Relaxed crystal structures

CsCr2OS2 (Pmma), relaxed in r2SCAN+rVV10:
{"group": "Pmma", "cell": {"a": 5.596, "b": 7.406, "c": 5.614}, "sites": [["Cs", "2f", 0.25, 0.5, 0.2585], ["Cr", "2a", 0, 0, 0], ["Cr", "2c", 0, 0, 0.5], ["S", "4k", 0.25, 0.211, 0.768], ["O", "2e", 0.25, 0, 0.2495]]}

CsCr2S2F (P4/mmm), relaxed in r2SCAN+rVV10:
{"group": "P4/mmm", "cell": {"a": 4.136, "c": 7.39}, "sites": [["Cs", "1b", 0, 0, 0.5], ["Cr", "2f", 0, 0.5, 0], ["S", "2h", 0.5, 0.5, 0.2098], ["F", "1a", 0, 0, 0]]}

CsCrCl3 (C2221), relaxed in r2SCAN+rVV10:
{"group": "C222_1", "cell": {"a": 7.213, "b": 12.321, "c": 11.818}, "sites": [["Cs", "4a", 0.0086, 0, 0], ["Cs", "4b", 0, 0.329, 0.25], ["Cr", "8c", 0.0084, 0.3366, 0.8806], ["Cl", "4a", 0.5039, 0, 0], ["Cl", "4b", 0, 0.818, 0.25], ["Cl", "8c", 0.2291, 0.2551, 0.5064], ["Cl", "8c", 0.2408, 0.4181, 0.7623]]}

CsCrBr2Cl (Cc), relaxed in r2SCAN+rVV10:
{"group": "Cc", "cell": {"a": 7.354, "b": 12.955, "c": 12.308, "beta": 94.28}, "sites": [["Cs", "4a", 0, 0.001, 0], ["Cs", "4a", 0.0102, 0.3417, 0.2356], ["Cr", "4a", 1.0031, 0.6723, 0.1109], ["Cr", "4a", 0.0126, 0.3261, 0.8699], ["Br", "4a", -0.0031, 0.4931, 0.9802], ["Br", "4a", 0.232, 0.7504, -0.0097], ["Cl", "4a", 0.7461, 0.7539, 0.0024], ["Cl", "4a", 0.7909, 0.6023, 0.2326], ["Br", "4a", 0.0154, 0.8403, 0.2572], ["Br", "4a", 0.265, 0.5931, 0.2352]]}

CsCrF3 (Cc), relaxed in r2SCAN+rVV10:
{"group": "Cc", "cell": {"a": 6.103, "b": 10.901, "c": 10.3, "beta": 93.73}, "sites": [["Cs", "4a", 0, -0.0042, 0], ["Cs", "4a", 0.0008, 0.3438, 0.2448], ["Cr", "4a", 1.005, 0.6686, 0.1073], ["Cr", "4a", 0.0077, 0.3205, 0.8844], ["F", "4a", 0.0003, 0.4737, 0.9829], ["F", "4a", 0.2179, 0.7414, -0.0035], ["F", "4a", 0.7497, 0.7478, 0.0055], ["F", "4a", 0.8027, 0.6086, 0.2399], ["F", "4a", 0.0092, 0.8276, 0.2773], ["F", "4a", 0.2406, 0.597, 0.2197]]}

CsCrBrCl2 (Cc), relaxed in r2SCAN+rVV10:
{"group": "Cc", "cell": {"a": 7.262, "b": 12.761, "c": 12.066, "beta": 92.64}, "sites": [["Cs", "4a", 0, -0.0014, 0.004], ["Cs", "4a", 0.0017, 0.3374, 0.2507], ["Cr", "4a", 0.9978, 0.6692, 0.125], ["Cr", "4a", 0.0088, 0.3246, 0.8777], ["Br", "4a", 1.0016, 0.4907, 0.9944], ["Br", "4a", 0.2415, 0.7471, 0.0039], ["Cl", "4a", 0.7544, 0.7475, 0.005], ["Cl", "4a", 0.7716, 0.5973, 0.2456], ["Cl", "4a", 0.0038, 0.831, 0.2635], ["Cl", "4a", 0.2393, 0.5943, 0.2467]]}

CsCrBr2Cl (Cc), relaxed in r2SCAN+U:
{"group": "Cc", "cell": {"a": 7.479, "b": 13.229, "c": 12.626, "beta": 96}, "sites": [["Cs", "4a", 0, 0.0031, 0], ["Cs", "4a", 0.0164, 0.346, 0.2291], ["Cr", "4a", 0.0088, 0.6759, 0.1057], ["Cr", "4a", 0.0219, 0.3251, 0.8664], ["Br", "4a", 0.9988, 0.4902, 0.9708], ["Br", "4a", 0.2223, 0.7528, 0.9857], ["Cl", "4a", 0.7445, 0.7579, 0.0059], ["Cl", "4a", 0.8069, 0.6073, 0.2253], ["Br", "4a", 0.0241, 0.8409, 0.2622], ["Br", "4a", 0.2711, 0.5979, 0.2271]]}

CsCrBr2Cl (Pbcn), relaxed in r2SCAN+rVV10:
{"group": "Pbcn", "cell": {"a": 7.557, "b": 12.661, "c": 6.334}, "sites": [["Cs", "4c", 0, 0.338, 0.25], ["Cr", "4a", 0, 0, 0], ["Cl", "4c", 0, 0.8567, 0.25], ["Br", "8d", 0.2477, 0.0907, 0.2109]]}

CsCrBr2Cl (C2221), relaxed in r2SCAN+rVV10:
{"group": "C222_1", "cell": {"a": 7.584, "b": 12.617, "c": 12.246}, "sites": [["Cs", "4a", 0.0139, 0, 0], ["Cs", "4b", 0, 0.3196, 0.25], ["Cr", "8c", 0.0082, 0.3456, 0.8794], ["Cl", "4a", 0.4993, 0, 0], ["Cl", "4b", 0, 0.7996, 0.25], ["Br", "8c", 0.2295, 0.254, 0.5067], ["Br", "8c", 0.2473, 0.4338, 0.7626]]}
